Relaxed structures from a DFT study of one triplet O2 molecule in amorphous SiO2 of ordinary density, built by bond switching

They can include metastable forms, forms that only their symmetry keeps from distorting, and reference structures, such as a clean host or a free molecule. Many lattices were held, and may come from another functional. Learned potentials proposed many of the starting structures, and made any amorphous part.

A cell of the film with one added O2 (74 O and 36 Si atoms, net moment 2 μB), relaxed in r2SCAN+rVV10:
110
Lattice="11.7756 0.2864 0.1297 0.2856 11.2206 -0.2458 0.1298 -0.2514 12.2346" pbc="T T T"
O 3.251 4.217 0.002
Si 11.592 8.264 0.096
O 9.669 4.541 0.328
O 10.307 9.227 0.295
O 1.133 2.728 0.42
O 6.586 5.249 0.61
O 0.378 0.273 0.694
O 5.504 10.936 0.805
Si 8.895 9.72 0.931
O 3.553 1.762 0.967
Si 2.614 3.081 0.966
O 0.869 8.015 1.198
O 8.648 2.341 1.262
O 9.131 11.094 1.729
Si 4.662 0.997 1.873
O 8.328 8.664 2.01
O 5.889 1.992 2.215
Si 6.334 5.264 2.202
O 2.728 6.335 2.167
Si 0.094 0.311 2.31
Si 9.097 1.379 2.459
O 2.528 3.694 2.463
O 4.821 4.899 2.541
Si 1.394 7.178 2.463
O 6.702 6.74 2.723
O 11.591 10.402 2.742
O 10.667 1.644 2.766
O 0.24 6.086 2.818
O 7.192 4.148 2.995
Si 3.291 5.038 2.958
O 9.311 6.42 3.021
O 1.411 0.731 3.133
Si 8.076 7.493 3.08
O 4.005 0.533 3.276
Si 6.765 2.648 3.409
O 8.131 1.804 3.68
O 1.726 8.146 3.71
Si 10.698 6.725 3.796
O 10.663 8.33 4.033
Si 10.952 9.901 4.148
Si 2.652 0.52 4.154
O 3.144 5.183 4.548
O 9.57 10.636 4.528
O 7.929 8.047 4.582
O 2.875 10.306 4.656
O 5.905 2.596 4.782
Si 1.782 9.17 4.96
O 0.315 9.863 5.143
O 10.826 5.984 5.21
O 2.63 1.665 5.295
O 6.88 0.29 5.74
Si 8.638 10.899 5.832
Si 6.171 1.712 6.117
Si 3.179 5.206 6.154
Si 7.976 8.009 6.194
O 2.125 8.383 6.313
O 8.371 9.517 6.638
Si 3.253 2.113 6.724
O 1.767 5.763 6.703
O 4.263 6.286 6.68
Si 10.564 6.431 6.742
O 6.56 7.475 6.717
O 3.405 3.726 6.752
O 9.064 7.001 6.821
O 4.747 1.481 6.858
O 9.189 0.754 6.969
O 7.233 2.51 7.047
Si 1.42 7.256 7.234
O 11.577 7.606 7.245
O 10.762 5.116 7.615
Si 5.557 6.585 7.596
Si 8.469 1.872 7.89
O 2.297 1.625 7.954
O 6.069 5.08 7.985
O 9.386 3.069 8.419
O 1.993 7.481 8.709
Si 10.573 4.083 8.818
O 5.298 7.468 8.934
O 11.896 3.182 8.978
O 7.85 1.045 9.142
Si 1.514 2.203 9.259
O 10.083 9.676 9.321
Si 5.919 4.437 9.466
O 9.634 8.555 9.521
O 6.028 2.84 9.69
O 2.45 3.346 9.885
O 4.496 4.938 10.057
O 10.253 4.977 10.13
O 7.114 5.133 10.28
Si 2.149 7.386 10.304
O 1.215 1.073 10.417
Si 7.112 1.816 10.354
Si 5.135 8.052 10.436
O 5.692 9.567 10.599
Si 3.103 4.522 10.748
O 2.152 5.827 10.771
O 3.55 8.049 10.78
O 0.854 8.139 10.923
O 8.241 2.692 11.101
O 6.419 0.733 11.307
O 6.009 7.182 11.507
Si 9.981 5.583 11.611
Si 7.099 5.996 11.63
O 10.733 1.979 11.705
Si 6.499 10.469 11.676
O 8.638 6.507 11.751
Si 0.494 1.278 11.872
O 7.919 9.752 12.013
O 11.199 6.494 12.117
Si 9.406 2.769 12.201

A cell of the film with one added O2 (74 O and 36 Si atoms, net moment 2 μB), relaxed in r2SCAN+rVV10:
110
Lattice="11.7756 0.2864 0.1297 0.2856 11.2206 -0.2458 0.1298 -0.2514 12.2346" pbc="T T T"
O 3.267 4.198 0.006
Si 11.581 8.236 0.115
O 9.646 4.521 0.33
O 10.291 9.197 0.301
O 1.133 2.73 0.406
O 6.578 5.25 0.608
O 0.386 0.276 0.694
O 5.506 10.924 0.795
Si 8.881 9.703 0.931
O 3.543 1.738 0.962
Si 2.615 3.065 0.962
O 8.627 2.308 1.241
O 0.839 7.984 1.232
O 9.133 11.073 1.733
Si 4.655 0.976 1.867
O 8.293 8.658 2.011
O 5.874 1.979 2.217
Si 6.325 5.256 2.2
O 2.711 6.31 2.17
Si 0.096 0.321 2.308
Si 9.088 1.363 2.448
O 2.527 3.668 2.462
O 4.814 4.885 2.543
Si 1.376 7.143 2.489
O 10.658 1.648 2.748
O 6.686 6.728 2.736
O 11.6 10.413 2.742
O 0.232 6.042 2.86
O 7.189 4.136 2.98
Si 3.283 5.016 2.959
O 9.302 6.41 2.986
O 1.406 0.747 3.143
Si 8.064 7.479 3.078
O 3.999 0.495 3.263
Si 6.758 2.639 3.403
O 8.125 1.795 3.67
O 1.716 8.105 3.737
Si 10.672 6.722 3.79
O 10.655 8.332 3.972
Si 10.943 9.899 4.132
Si 2.653 0.498 4.151
O 3.13 5.16 4.548
O 9.558 10.626 4.517
O 7.953 8.005 4.593
O 2.852 10.283 4.645
O 5.904 2.601 4.78
O 0.234 3.169 4.898
Si 1.762 9.15 4.97
O 10.74 6.026 5.228
O 2.67 1.633 5.299
O 12.069 10.124 5.273
O 6.877 0.3 5.734
O 11.36 2.641 5.672
Si 8.63 10.895 5.823
Si 6.181 1.725 6.119
Si 3.151 5.195 6.153
Si 7.955 8.003 6.207
O 2.104 8.386 6.337
O 8.344 9.518 6.628
Si 3.263 2.102 6.732
O 1.737 5.762 6.689
O 4.235 6.273 6.683
O 6.525 7.474 6.697
O 3.373 3.718 6.759
Si 10.525 6.448 6.772
O 4.768 1.503 6.882
O 9.027 7.017 6.899
O 9.192 0.741 6.96
O 7.258 2.522 7.033
Si 1.399 7.249 7.246
O 11.555 7.609 7.269
O 10.745 5.117 7.619
Si 5.535 6.579 7.587
Si 8.481 1.864 7.88
O 2.301 1.602 7.953
O 6.059 5.077 7.978
O 9.408 3.045 8.424
O 1.977 7.451 8.723
Si 10.581 4.075 8.818
O 5.282 7.462 8.927
O 11.919 3.195 8.969
O 7.843 1.036 9.123
Si 1.523 2.192 9.255
Si 5.916 4.431 9.458
O 6.022 2.832 9.674
O 2.473 3.32 9.888
O 4.498 4.934 10.058
O 10.257 4.958 10.136
Si 7.104 1.804 10.336
O 7.114 5.12 10.274
Si 2.141 7.36 10.317
O 1.207 1.064 10.41
Si 5.125 8.041 10.431
O 5.682 9.556 10.591
Si 3.111 4.503 10.752
O 2.15 5.8 10.782
O 3.542 8.029 10.785
O 0.852 8.112 10.95
O 8.234 2.676 11.085
O 6.411 0.72 11.289
O 6.008 7.174 11.495
Si 9.974 5.561 11.617
Si 7.096 5.987 11.622
O 10.729 1.972 11.7
O 8.636 6.496 11.739
Si 6.495 10.458 11.663
Si 0.491 1.276 11.866
O 7.916 9.745 12.005
O 11.193 6.466 12.132
Si 9.393 2.749 12.192

A cell of the film with one added O2 (74 O and 36 Si atoms, net moment 2 μB), relaxed in r2SCAN+rVV10:
110
Lattice="11.7756 0.2864 0.1297 0.2856 11.2206 -0.2458 0.1298 -0.2514 12.2346" pbc="T T T"
O 3.242 4.211 0.012
Si 11.585 8.249 0.097
O 9.658 4.526 0.329
O 10.297 9.211 0.287
O 1.124 2.72 0.422
O 6.593 5.225 0.605
O 0.371 0.265 0.698
O 5.495 10.928 0.808
Si 8.89 9.705 0.933
O 3.541 1.753 0.972
Si 2.604 3.073 0.972
O 0.856 8.005 1.204
O 8.634 2.328 1.26
O 9.128 11.082 1.726
Si 4.651 0.987 1.877
O 8.33 8.653 2.019
O 5.876 1.984 2.219
Si 6.331 5.251 2.197
O 2.721 6.332 2.171
Si 0.084 0.306 2.312
Si 9.087 1.367 2.458
O 2.52 3.688 2.469
O 4.815 4.892 2.528
Si 1.385 7.171 2.47
O 6.699 6.729 2.712
O 11.58 10.398 2.744
O 10.656 1.639 2.765
O 0.236 6.075 2.831
O 7.185 4.138 2.996
Si 3.288 5.033 2.956
O 9.308 6.404 3.021
O 1.399 0.73 3.136
Si 8.072 7.477 3.082
O 3.994 0.521 3.278
Si 6.756 2.639 3.41
O 8.119 1.79 3.679
O 1.714 8.142 3.715
Si 10.69 6.718 3.801
O 10.651 8.324 4.025
Si 10.933 9.896 4.145
Si 2.641 0.516 4.157
O 3.153 5.181 4.547
O 9.546 10.622 4.524
O 7.924 8.018 4.588
O 2.853 10.306 4.663
O 5.899 2.596 4.785
Si 1.76 9.169 4.963
O 10.812 5.989 5.221
O 2.628 1.665 5.295
O 12.068 10.145 5.273
O 6.862 0.289 5.746
Si 8.618 10.888 5.831
Si 6.165 1.717 6.122
Si 3.164 5.209 6.153
Si 7.963 7.994 6.2
O 2.097 8.386 6.32
O 8.345 9.507 6.635
Si 3.242 2.119 6.726
O 1.746 5.768 6.684
O 4.243 6.286 6.695
O 6.55 7.45 6.72
O 3.378 3.731 6.758
Si 10.552 6.426 6.756
O 9.053 6.998 6.845
O 4.742 1.505 6.868
O 9.178 0.74 6.964
O 7.235 2.509 7.048
Si 1.404 7.253 7.24
O 11.56 7.599 7.274
O 4.67 9.862 7.254
O 10.751 5.101 7.616
Si 5.547 6.567 7.603
O 2.284 1.619 7.949
Si 8.466 1.859 7.889
O 6.05 5.056 7.983
O 3.904 10.112 8.176
O 9.392 3.046 8.425
O 1.998 7.465 8.709
Si 10.57 4.071 8.822
O 11.9 3.182 8.988
O 5.304 7.438 8.952
O 7.84 1.031 9.137
Si 1.513 2.191 9.263
Si 5.912 4.421 9.469
O 6.018 2.824 9.693
O 2.463 3.32 9.892
O 4.495 4.927 10.07
O 10.248 4.964 10.133
O 7.111 5.121 10.274
Si 2.144 7.365 10.305
O 1.208 1.06 10.419
Si 7.104 1.798 10.352
Si 5.129 8.029 10.449
O 5.684 9.544 10.611
Si 3.1 4.505 10.753
O 2.14 5.804 10.764
O 3.544 8.022 10.791
O 0.849 8.119 10.925
O 8.233 2.674 11.098
O 6.411 0.713 11.304
O 6.004 7.161 11.521
Si 9.977 5.567 11.615
Si 7.098 5.978 11.629
O 10.726 1.967 11.706
O 8.635 6.496 11.745
Si 6.49 10.453 11.681
Si 0.487 1.268 11.874
O 7.909 9.736 12.021
O 11.194 6.477 12.124
Si 9.396 2.754 12.201

A cell of the film with one added O2 (74 O and 36 Si atoms, net moment 2 μB), relaxed in r2SCAN+rVV10:
110
Lattice="11.7756 0.2864 0.1297 0.2856 11.2206 -0.2458 0.1298 -0.2514 12.2346" pbc="T T T"
O 3.24 4.218 0.008
Si 11.59 8.261 0.089
O 9.682 4.528 0.326
O 10.303 9.222 0.292
O 1.129 2.718 0.425
O 6.579 5.231 0.608
O 0.381 0.261 0.696
O 5.496 10.933 0.809
Si 8.895 9.714 0.937
O 3.554 1.764 0.973
Si 2.608 3.079 0.971
O 0.873 8.014 1.187
O 8.65 2.337 1.268
O 9.133 11.089 1.733
Si 4.66 0.995 1.878
O 8.336 8.656 2.016
O 5.892 1.985 2.219
Si 6.33 5.253 2.201
O 2.729 6.332 2.166
Si 0.095 0.299 2.311
Si 9.1 1.373 2.464
O 2.519 3.692 2.468
O 4.817 4.89 2.542
Si 1.394 7.177 2.454
O 6.701 6.732 2.712
O 11.59 10.39 2.741
O 10.671 1.635 2.768
O 0.234 6.088 2.802
O 7.189 4.143 3
Si 3.287 5.035 2.96
O 9.307 6.409 3.031
O 1.411 0.719 3.135
Si 8.073 7.483 3.081
O 4.005 0.533 3.282
Si 6.766 2.641 3.414
O 8.134 1.799 3.685
O 1.722 8.144 3.702
Si 10.7 6.718 3.794
O 10.657 8.322 4.04
Si 10.952 9.893 4.148
Si 2.651 0.512 4.158
O 3.142 5.182 4.55
O 9.573 10.635 4.525
O 7.912 8.039 4.579
O 2.877 10.298 4.657
O 5.907 2.587 4.787
Si 1.782 9.162 4.956
O 0.316 9.856 5.142
O 10.85 5.971 5.203
O 2.625 1.658 5.299
O 6.881 0.28 5.743
Si 8.642 10.891 5.831
Si 6.17 1.7 6.121
Si 3.185 5.199 6.156
Si 7.978 7.999 6.19
O 2.125 8.369 6.305
O 8.383 9.505 6.63
Si 3.252 2.106 6.726
O 1.774 5.752 6.714
O 4.271 6.279 6.677
Si 10.574 6.417 6.733
O 6.568 7.469 6.732
O 3.411 3.718 6.751
O 9.072 6.984 6.797
O 4.745 1.468 6.859
O 9.189 0.745 6.973
O 7.23 2.498 7.054
Si 1.423 7.248 7.235
O 11.58 7.593 7.247
O 10.764 5.102 7.611
Si 5.559 6.579 7.602
Si 8.47 1.862 7.894
O 2.293 1.621 7.955
O 6.068 5.072 7.991
O 9.385 3.06 8.422
O 2.001 7.486 8.706
Si 10.571 4.077 8.819
O 5.288 7.46 8.94
O 11.895 3.179 8.989
O 7.855 1.035 9.149
Si 1.514 2.197 9.263
O 8.373 8.366 9.399
Si 5.921 4.43 9.472
O 9.579 8.52 9.533
O 6.031 2.832 9.694
O 2.456 3.336 9.887
O 4.5 4.93 10.068
O 10.246 4.978 10.126
O 7.119 5.127 10.282
Si 2.147 7.381 10.301
O 1.217 1.065 10.42
Si 7.114 1.807 10.359
Si 5.132 8.042 10.444
O 5.684 9.558 10.609
Si 3.101 4.516 10.75
O 2.147 5.819 10.759
O 3.547 8.038 10.791
O 0.848 8.133 10.914
O 8.242 2.682 11.106
O 6.418 0.723 11.31
O 6.009 7.172 11.511
Si 9.983 5.573 11.614
Si 7.098 5.985 11.635
O 10.732 1.961 11.707
Si 6.492 10.462 11.683
O 8.637 6.491 11.768
Si 0.494 1.266 11.874
O 7.911 9.747 12.027
O 11.198 6.49 12.115
Si 9.409 2.757 12.204

A cell of the film with one added O2 (74 O and 36 Si atoms, net moment 2 μB), relaxed in r2SCAN+rVV10:
110
Lattice="11.7756 0.2864 0.1297 0.2856 11.2206 -0.2458 0.1298 -0.2514 12.2346" pbc="T T T"
O 3.229 4.239 -0.049
Si 11.564 8.271 0.055
O 10.275 9.231 0.244
O 9.632 4.561 0.285
O 1.111 2.751 0.364
O 0.354 0.295 0.636
O 6.575 5.292 0.575
O 5.527 10.993 0.753
O 3.532 1.774 0.888
Si 2.594 3.095 0.906
Si 8.866 9.732 0.878
O 8.613 2.35 1.195
O 0.816 8.013 1.174
O 3.522 9.156 1.552
O 9.107 11.108 1.672
Si 4.647 1.039 1.811
O 8.288 8.686 1.963
O 2.674 6.32 2.114
O 4.481 8.674 2.141
O 5.854 2.056 2.154
Si 6.313 5.298 2.166
Si 0.071 0.338 2.252
Si 9.067 1.395 2.397
O 2.525 3.685 2.414
Si 1.348 7.166 2.429
O 4.798 4.93 2.488
O 10.636 1.666 2.703
O 6.669 6.769 2.706
O 11.577 10.428 2.687
O 0.196 6.072 2.784
Si 3.267 5.041 2.908
O 7.175 4.184 2.955
O 9.273 6.44 2.971
Si 8.047 7.522 3.043
O 1.387 0.77 3.07
O 3.987 0.574 3.213
Si 6.74 2.682 3.355
O 8.098 1.823 3.616
O 1.685 8.116 3.69
Si 10.657 6.743 3.75
O 10.638 8.353 3.955
Si 2.629 0.541 4.086
Si 10.93 9.922 4.085
O 3.123 5.191 4.497
O 7.923 8.072 4.548
O 9.546 10.655 4.465
O 2.846 10.311 4.558
O 5.877 2.624 4.725
Si 1.756 9.182 4.903
O 2.607 1.669 5.245
O 10.77 6.025 5.176
O 12.065 10.163 5.214
O 6.857 0.32 5.68
Si 8.618 10.932 5.769
Si 6.147 1.74 6.059
Si 3.155 5.228 6.103
Si 7.957 8.048 6.162
O 2.111 8.428 6.274
O 1.748 5.803 6.647
O 4.247 6.303 6.626
O 8.351 9.559 6.591
Si 3.228 2.131 6.671
O 3.366 3.746 6.702
Si 10.54 6.477 6.711
O 6.536 7.514 6.674
O 4.727 1.509 6.806
O 9.04 7.05 6.816
O 9.174 0.798 6.887
O 7.211 2.545 6.981
Si 1.404 7.295 7.186
O 11.561 7.65 7.197
Si 5.536 6.614 7.547
O 10.759 5.163 7.582
Si 8.455 1.91 7.814
O 2.275 1.639 7.901
O 6.057 5.113 7.938
O 9.369 3.109 8.34
O 1.971 7.51 8.665
Si 10.558 4.111 8.764
O 11.877 3.203 8.921
O 5.269 7.494 8.887
O 7.845 1.078 9.067
Si 1.493 2.221 9.204
Si 5.899 4.462 9.414
O 6.013 2.863 9.622
O 2.431 3.36 9.833
O 4.474 4.957 10.002
O 10.228 4.984 10.086
O 7.088 5.153 10.241
Si 7.103 1.841 10.279
Si 2.125 7.404 10.26
O 1.19 1.091 10.362
Si 5.109 8.077 10.39
O 5.659 9.593 10.557
Si 3.081 4.539 10.694
O 2.128 5.842 10.714
O 3.526 8.065 10.738
O 0.835 8.154 10.893
O 8.225 2.717 11.033
O 6.416 0.75 11.226
O 5.987 7.21 11.459
Si 9.955 5.597 11.563
Si 7.08 6.026 11.584
Si 6.491 10.497 11.614
O 10.712 2.007 11.65
O 8.62 6.536 11.689
Si 0.47 1.301 11.816
O 7.902 9.763 11.949
Si 9.38 2.789 12.145
O 11.178 6.501 12.064

A cell of the film with one added O2 (74 O and 36 Si atoms, net moment 2 μB), relaxed in r2SCAN+rVV10:
110
Lattice="11.7756 0.2864 0.1297 0.2856 11.2206 -0.2458 0.1298 -0.2514 12.2346" pbc="T T T"
O 3.217 4.173 -0.016
Si 11.588 8.24 0.112
O 10.311 9.206 0.332
O 1.124 2.672 0.435
O 9.649 4.534 0.369
O 0.334 0.232 0.696
O 6.601 5.182 0.667
O 5.492 10.893 0.814
O 3.562 1.741 0.977
Si 2.602 3.045 0.97
Si 8.906 9.687 0.986
O 0.866 7.982 1.211
O 8.621 2.345 1.327
O 9.118 11.079 1.76
Si 4.66 0.961 1.881
O 8.352 8.633 2.072
O 5.895 1.946 2.229
O 2.716 6.308 2.185
Si 0.068 0.275 2.315
Si 6.328 5.226 2.256
Si 9.079 1.36 2.503
O 2.516 3.668 2.464
Si 1.384 7.153 2.483
O 4.806 4.875 2.568
O 10.654 1.617 2.794
O 0.225 6.066 2.839
O 6.7 6.708 2.759
O 11.568 10.371 2.762
Si 3.273 5.009 2.975
O 1.401 0.691 3.11
O 7.163 4.111 3.071
O 9.299 6.378 3.087
Si 8.071 7.46 3.133
O 3.993 0.509 3.283
Si 6.739 2.6 3.448
O 8.111 1.767 3.731
O 1.713 8.124 3.728
Si 10.695 6.703 3.835
Si 2.63 0.5 4.146
O 10.647 8.307 4.063
Si 10.934 9.879 4.173
O 3.116 5.158 4.564
O 7.907 8.019 4.63
O 9.55 10.612 4.553
O 2.858 10.294 4.663
O 5.845 2.529 4.797
Si 1.772 9.154 4.973
O 2.574 1.661 5.272
O 10.851 5.98 5.255
O 12.079 10.128 5.292
O 6.829 0.237 5.758
Si 8.607 10.887 5.848
Si 6.089 1.643 6.136
Si 3.176 5.182 6.171
Si 7.972 8 6.242
O 2.132 8.374 6.326
Si 3.18 2.089 6.715
O 1.78 5.759 6.741
O 4.286 6.241 6.687
O 8.364 9.512 6.674
O 3.387 3.696 6.757
Si 10.577 6.439 6.781
O 6.57 7.453 6.788
O 4.655 1.408 6.855
O 9.078 7.008 6.861
O 9.138 0.779 6.957
O 7.121 2.454 7.084
Si 1.435 7.256 7.263
O 11.592 7.609 7.287
Si 5.563 6.534 7.632
O 10.763 5.128 7.66
O 2.176 1.636 7.92
Si 8.403 1.873 7.895
O 6.082 5.029 8.012
O 9.268 3.127 8.386
O 2.02 7.494 8.731
Si 10.489 4.081 8.83
O 11.77 3.127 8.983
O 5.279 7.388 8.985
O 7.87 1.028 9.173
Si 1.409 2.191 9.246
Si 5.898 4.378 9.488
O 4 0.535 9.735
O 6.019 2.784 9.727
O 2.329 3.345 9.877
O 4.447 4.856 10.023
O 10.185 4.955 10.157
O 7.068 5.082 10.33
Si 2.153 7.382 10.327
O 1.112 1.061 10.403
Si 7.117 1.775 10.391
Si 5.135 7.987 10.482
O 3.475 -0.102 10.641
O 5.777 9.466 10.625
Si 3.053 4.484 10.735
O 2.148 5.821 10.783
O 3.549 8.046 10.82
O 0.848 8.124 10.941
O 8.218 2.672 11.15
O 6.456 0.667 11.34
Si 9.947 5.567 11.64
O 5.948 7.093 11.579
Si 7.07 5.937 11.683
Si 6.523 10.406 11.71
O 10.69 1.963 11.76
O 8.599 6.484 11.781
Si 0.45 1.248 11.885
O 11.176 6.478 12.118
O 7.93 9.692 12.07
Si 9.374 2.761 12.258

A cell of the film with one added O2 (74 O and 36 Si atoms, net moment 2 μB), relaxed in r2SCAN+rVV10:
110
Lattice="11.4902 0.0023 0.0494 0.0017 11.7105 0.0344 0.0495 0.0341 11.5699" pbc="T T T"
O 4.955 4.17 0.24
O 2.563 5.833 0.207
Si 6.046 7.622 0.232
O 0.742 7.673 0.253
Si 1.249 2.072 0.354
Si 4.322 2.674 0.387
O 2.734 2.682 0.629
O 1.289 0.516 0.826
O 5.085 6.682 1.125
O 0.194 2.995 1.177
Si 8.13 4.199 1.156
Si 1.548 6.61 1.211
O 7.073 8.402 1.167
Si 6.795 1.517 1.453
Si 5.328 5.141 1.496
O 5.229 2.002 1.589
O 7.919 2.665 1.578
O 9.61 4.683 1.562
O 6.916 5.024 1.862
O 0.583 5.515 1.918
Si 11.079 4.242 2.088
O 9.267 9.269 2.055
O 2.399 7.458 2.32
Si 1.235 11.525 2.311
Si 7.816 8.721 2.536
O 2.155 10.182 2.473
O 11.182 11.068 2.596
O 7.134 0.533 2.661
O 4.342 4.691 2.668
O 0.175 8.484 2.808
Si 10.541 9.621 2.958
Si 1.75 8.722 3.104
O 1.706 0.967 3.297
O 7.061 9.818 3.438
O 7.892 7.419 3.492
O 10.873 3.8 3.64
Si 7.151 11.319 4.01
O 3.388 2.799 4.238
Si 4.182 4.199 4.184
O 10.087 9.621 4.498
Si 2.436 1.559 4.603
O 8.347 3.758 4.561
O 1.975 8.752 4.7
O 5.669 4.023 4.786
Si 9.92 3.608 4.942
O 3.308 5.353 4.886
O 5.833 11.582 4.895
O 8.484 11.578 4.915
Si 8.221 7.159 5.05
O 9.823 6.884 5.096
O 3.285 0.373 5.273
Si 7.104 4.318 5.455
Si 9.808 10.823 5.52
O 1.293 2.047 5.636
O 10.123 2.184 5.642
O 7.348 5.911 5.602
O 0.88 6.229 5.667
O 4.17 9.617 5.679
O 11.178 11.657 5.727
Si 4.538 11.201 5.764
O 7.829 8.402 6.01
O 10.357 4.614 6.134
Si 2.407 5.892 6.102
Si 10.818 6.156 6.142
Si 2.812 8.822 6.088
Si 11.401 1.443 6.27
O 3.07 7.298 6.591
O 7.117 3.584 6.898
O 9.563 10.155 6.963
O 2.398 4.721 7.211
Si 8.266 9.266 7.309
O 2.037 9.604 7.294
O 4.811 11.49 7.335
O 10.586 6.81 7.6
O 7.146 10.359 7.639
O 4.628 3.351 7.706
O 11.442 1.525 7.891
Si 6.173 3.374 8.191
Si 3.131 3.682 8.215
O 2.405 2.255 8.311
Si 5.707 10.554 8.301
O 5.11 9.053 8.479
O 8.595 8.314 8.558
Si 9.529 7.019 8.808
Si 1.177 1.394 8.909
O 8.581 5.734 8.948
Si 1.748 9.946 8.865
O 6.644 2.019 8.966
O 1.54 11.531 9.049
O 6.267 4.639 9.188
O 0.497 9.089 9.454
O 3.08 4.443 9.648
O 1.384 6.556 9.564
O 3.946 6.952 9.681
O 5.794 11.317 9.711
Si 4.278 8.535 9.765
O 2.967 9.468 9.826
Si 7.421 5.387 10.016
O 9.312 11.07 10.069
Si 6.049 1.112 10.179
Si 2.772 5.938 10.162
O 10.355 7.204 10.18
Si 0.401 7.671 10.249
O 0.85 2.038 10.363
O 4.656 1.84 10.615
O 6.878 6.742 10.712
O 10.061 11.346 10.999
O 8.031 4.391 11.125
O 5.171 8.761 11.086
O 6.983 0.975 11.503

A cell of the film with one added O2 (74 O and 36 Si atoms, net moment 2 μB), relaxed in r2SCAN+rVV10:
110
Lattice="11.4902 0.0023 0.0494 0.0017 11.7105 0.0344 0.0495 0.0341 11.5699" pbc="T T T"
O 4.947 4.186 0.241
O 2.561 5.821 0.205
Si 1.252 2.051 0.35
O 0.726 7.647 0.253
Si 6.014 7.637 0.259
Si 4.314 2.689 0.38
O 2.727 2.684 0.628
O 1.299 0.498 0.828
Si 8.129 4.219 1.139
O 0.183 2.973 1.162
Si 1.541 6.59 1.209
O 5.069 6.69 1.161
O 7.049 8.419 1.181
Si 6.785 1.529 1.439
O 7.909 2.678 1.534
Si 5.325 5.144 1.506
O 5.221 2.014 1.579
O 9.613 4.677 1.56
O 6.916 5.033 1.86
O 0.589 5.487 1.92
O 9.263 9.259 2.048
Si 11.077 4.219 2.084
O 2.388 7.442 2.317
Si 1.238 11.511 2.312
Si 7.808 8.735 2.542
O 2.153 10.166 2.48
O 11.182 11.056 2.592
O 7.119 0.564 2.663
O 4.348 4.674 2.676
O 0.167 8.474 2.822
Si 10.534 9.613 2.957
Si 1.745 8.706 3.106
O 1.709 0.96 3.291
O 7.066 9.844 3.439
O 7.873 7.44 3.507
O 10.867 3.774 3.637
Si 7.143 11.345 4.007
O 3.421 2.767 4.24
Si 4.188 4.182 4.192
O 10.057 9.627 4.491
Si 2.445 1.544 4.596
O 8.345 3.746 4.571
O 1.982 8.727 4.698
O 5.673 4.033 4.803
Si 9.92 3.603 4.947
O 3.285 5.32 4.883
O 5.826 11.587 4.903
O 8.483 11.615 4.897
O 9.831 6.89 5.071
Si 8.228 7.17 5.056
O 3.268 0.34 5.267
Si 7.111 4.324 5.466
Si 9.802 10.851 5.496
O 1.305 2.053 5.623
O 7.362 5.916 5.604
O 10.133 2.192 5.673
O 0.878 6.232 5.682
O 4.177 9.596 5.679
O 11.189 11.663 5.669
Si 4.531 11.184 5.764
O 7.855 8.401 6.04
O 10.35 4.626 6.128
Si 2.402 5.873 6.106
Si 10.81 6.168 6.136
Si 2.82 8.796 6.084
Si 11.421 1.431 6.255
O 3.088 7.272 6.585
O 7.126 3.599 6.915
O 9.554 10.217 6.952
O 2.388 4.704 7.216
Si 8.278 9.306 7.316
O 2.033 9.567 7.287
O 4.785 11.472 7.337
O 10.552 6.837 7.583
O 7.13 10.374 7.63
O 4.629 3.351 7.7
O 11.48 1.458 7.873
Si 6.171 3.378 8.197
Si 3.13 3.667 8.215
O 2.421 2.231 8.307
Si 5.693 10.549 8.304
O 5.117 9.041 8.496
O 8.639 8.403 8.592
Si 9.512 7.059 8.803
Si 1.206 1.353 8.903
O 8.494 5.826 8.908
Si 1.742 9.908 8.857
O 6.641 2.019 8.965
O 1.574 11.495 9.048
O 9.952 3.386 9.205
O 10.887 4.177 9.22
O 6.246 4.637 9.205
O 0.48 9.068 9.449
O 3.075 4.424 9.65
O 1.395 6.552 9.558
O 3.962 6.926 9.684
O 5.771 11.321 9.709
Si 4.275 8.513 9.772
O 2.949 9.418 9.822
Si 7.384 5.43 10.009
Si 6.036 1.113 10.175
Si 2.776 5.923 10.161
O 10.352 7.168 10.174
Si 0.395 7.648 10.246
O 0.868 1.988 10.357
O 4.649 1.856 10.607
O 6.828 6.768 10.722
O 8.042 4.456 11.113
O 5.13 8.767 11.113
O 6.968 0.965 11.498
